Relaxed surfaces of Sc4TiO8 (Amm2)

Miller indices refer to the conventional cell with roughly a = 16.2 Å, b = 3.9 Å, c = 10.1 Å. A slab's termination, or an adsorbate's site, needn't be the most stable one. Unless it was free, the lattice is the bulk crystal's, which may come from another functional.

A (011) slab (48 O, 24 Sc and 6 Ti atoms), relaxed in LDA with the first 26 atoms held:
78
Lattice="5.4053 0 0 0 16.3076 0 0 0 24.5335" pbc="T T F"
O 1.479 1.772 11.069
O 1.479 14.535 11.069
O 1.881 5.018 11.223
O 1.881 11.29 11.223
Sc 2.633 0 11.512
O 2.716 8.154 11.544
Sc 2.933 3.161 11.627
Sc 2.933 13.147 11.627
Sc 3.559 6.25 11.868
Sc 3.559 10.058 11.868
O 3.921 1.476 12.007
O 3.921 14.831 12.007
O 4.565 4.323 12.254
O 4.565 11.984 12.254
O 5.348 6.758 12.555
O 5.348 9.549 12.555
Sc 0.29 1.803 12.689
Sc 0.29 14.505 12.689
Ti 0.737 5.096 12.86
Ti 0.737 11.211 12.86
O 1.229 0 13.049
Sc 1.328 8.154 13.088
O 1.646 3.356 13.21
O 1.646 12.952 13.21
O 2.309 6.296 13.465
O 2.309 10.012 13.465
O 2.976 1.737 7.448
O 2.976 14.57 7.448
O 3.435 4.991 7.718
O 3.435 11.317 7.718
Sc 3.969 0 7.932
Sc 4.282 3.115 8.039
O 4.232 8.154 8.038
Sc 4.282 13.193 8.039
O 5.363 1.453 8.324
Sc 4.908 6.285 8.34
Sc 4.908 10.022 8.34
O 5.363 14.855 8.324
O 0.643 4.253 8.544
O 0.643 12.054 8.544
O 1.382 6.731 8.877
O 1.382 9.577 8.877
Sc 1.714 1.81 9.012
Sc 1.714 14.497 9.012
Ti 2.188 5.065 9.143
Ti 2.188 11.242 9.143
O 2.655 0 9.449
Sc 2.736 8.154 9.452
O 3.1 3.314 9.614
O 3.1 12.993 9.614
O 3.749 6.31 9.887
O 3.749 9.998 9.887
O 0.079 1.757 14.719
O 0.079 14.55 14.719
O 0.442 5.015 14.793
O 0.442 11.293 14.793
Sc 1.233 0 15.188
O 1.232 8.154 15.153
Sc 1.538 3.18 15.295
Sc 1.538 13.127 15.295
Sc 2.131 6.257 15.525
Sc 2.131 10.051 15.525
O 2.51 1.498 15.78
O 2.51 14.81 15.78
O 3.072 4.392 15.853
O 3.072 11.916 15.853
O 3.853 6.792 16.245
O 3.853 9.516 16.245
Sc 4.37 1.779 16.302
Ti 4.832 5.12 16.299
Ti 4.832 11.188 16.299
Sc 4.37 14.529 16.302
Sc 5.3 8.154 16.622
O 5.154 0 16.678
O 0.05 3.422 16.819
O 0.05 12.886 16.819
O 0.726 6.281 17.041
O 0.726 10.026 17.041

A (010) slab (96 O, 48 Sc and 12 Ti atoms), relaxed in LDA:
156
Lattice="10.0914 0 0 0 16.3076 0 0 0 24.5923" pbc="T T F"
O 8.593 1.502 7.212
O 8.593 14.805 7.212
O 5.837 0 7.376
O 1.062 1.697 7.431
Sc 6.701 1.782 7.431
O 5.524 3.448 7.391
O 8.098 4.392 7.396
O 7.271 6.784 7.352
O 7.271 9.524 7.352
O 8.098 11.916 7.396
O 5.524 12.859 7.391
Sc 6.701 14.525 7.431
O 1.062 14.611 7.431
Sc 10.031 0 7.499
Sc 9.762 3.147 7.519
O 0.699 4.969 7.519
O 4.841 6.3 7.463
Sc 9.175 6.287 7.538
Sc 5.785 8.154 7.547
O 9.943 8.154 7.533
O 4.841 10.008 7.463
Sc 9.175 10.02 7.538
O 0.699 11.339 7.519
Sc 9.762 13.16 7.519
Ti 6.341 5.123 7.692
Ti 6.341 11.185 7.692
Sc 5.018 0 9.294
O 3.651 1.489 9.298
Sc 1.719 1.772 9.322
O 6.29 1.764 9.336
Sc 4.713 3.167 9.312
O 2.991 4.328 9.319
Ti 1.271 5.08 9.277
Sc 4.044 6.25 9.336
Sc 4.044 10.057 9.336
Ti 1.271 11.227 9.277
O 2.991 11.979 9.319
Sc 4.713 13.14 9.312
Sc 1.719 14.536 9.322
O 6.29 14.543 9.336
O 3.651 14.819 9.298
O 0.642 0 9.395
O 0.272 3.307 9.407
O 9.665 6.288 9.43
O 2.127 6.745 9.361
Sc 0.651 8.154 9.396
O 4.992 8.154 9.392
O 2.127 9.562 9.361
O 9.665 10.019 9.43
O 0.272 13 9.407
O 5.902 5.018 9.458
O 5.902 11.29 9.458
O 5.748 0 11.275
O 8.674 1.47 11.326
O 1.223 1.745 11.325
Sc 6.771 1.787 11.318
O 5.335 3.334 11.29
O 0.776 4.988 11.323
O 4.634 6.287 11.301
Sc 5.689 8.154 11.337
O 9.976 8.154 11.346
O 4.634 10.021 11.301
O 0.776 11.32 11.323
O 5.335 12.973 11.29
Sc 6.771 14.521 11.318
O 1.223 14.563 11.325
O 8.674 14.838 11.326
Sc 10.059 0 11.358
Sc 9.749 3.139 11.355
O 8.012 4.315 11.382
Ti 6.327 5.085 11.442
Sc 9.078 6.246 11.364
O 7.167 6.752 11.372
O 7.167 9.555 11.372
Sc 9.078 10.062 11.364
Ti 6.327 11.223 11.442
O 8.012 11.993 11.382
Sc 9.749 13.168 11.355
Sc 5.013 0 13.234
Sc 4.703 3.139 13.238
O 2.967 4.315 13.21
Ti 1.281 5.085 13.15
Sc 4.033 6.246 13.228
O 2.121 6.752 13.22
O 4.931 8.154 13.246
O 2.121 9.555 13.22
Sc 4.033 10.062 13.228
Ti 1.281 11.223 13.15
O 2.967 11.993 13.21
Sc 4.703 13.168 13.238
O 0.702 0 13.317
O 3.628 1.47 13.266
O 6.269 1.745 13.268
Sc 1.725 1.787 13.275
O 0.29 3.334 13.302
O 5.822 4.988 13.269
O 9.68 6.287 13.291
Sc 0.643 8.154 13.256
O 9.68 10.021 13.291
O 5.822 11.32 13.269
O 0.29 12.973 13.302
Sc 1.725 14.521 13.275
O 6.269 14.563 13.268
O 3.628 14.838 13.266
O 0.856 5.018 15.134
O 0.856 11.29 15.134
O 5.688 0 15.197
O 5.317 3.307 15.186
O 4.619 6.288 15.162
O 7.173 6.745 15.231
Sc 5.697 8.154 15.197
O 10.038 8.154 15.2
O 7.173 9.562 15.231
O 4.619 10.019 15.162
O 5.317 13 15.186
Sc 10.064 0 15.298
O 8.697 1.489 15.295
O 1.245 1.764 15.257
Sc 6.765 1.772 15.27
Sc 9.758 3.167 15.281
O 8.037 4.328 15.273
Ti 6.316 5.08 15.315
Sc 9.09 6.25 15.256
Sc 9.09 10.057 15.256
Ti 6.316 11.227 15.315
O 8.037 11.979 15.273
Sc 9.758 13.14 15.281
O 1.245 14.543 15.257
Sc 6.765 14.536 15.27
O 8.697 14.819 15.295
Ti 1.295 5.123 16.901
Ti 1.295 11.185 16.901
Sc 0.739 8.154 17.045
Sc 4.985 0 17.093
Sc 4.716 3.147 17.074
O 5.745 4.969 17.073
Sc 4.13 6.287 17.055
O 9.887 6.3 17.129
O 4.897 8.154 17.06
Sc 4.13 10.02 17.055
O 9.887 10.008 17.129
O 5.745 11.339 17.073
Sc 4.716 13.16 17.074
O 0.791 0 17.217
O 6.108 1.697 17.161
Sc 1.655 1.782 17.162
O 0.478 3.448 17.201
O 3.052 4.392 17.196
O 2.226 6.784 17.24
O 2.226 9.524 17.24
O 3.052 11.916 17.196
O 0.478 12.859 17.201
Sc 1.655 14.525 17.162
O 6.108 14.611 17.161
O 3.547 1.502 17.38
O 3.547 14.805 17.38
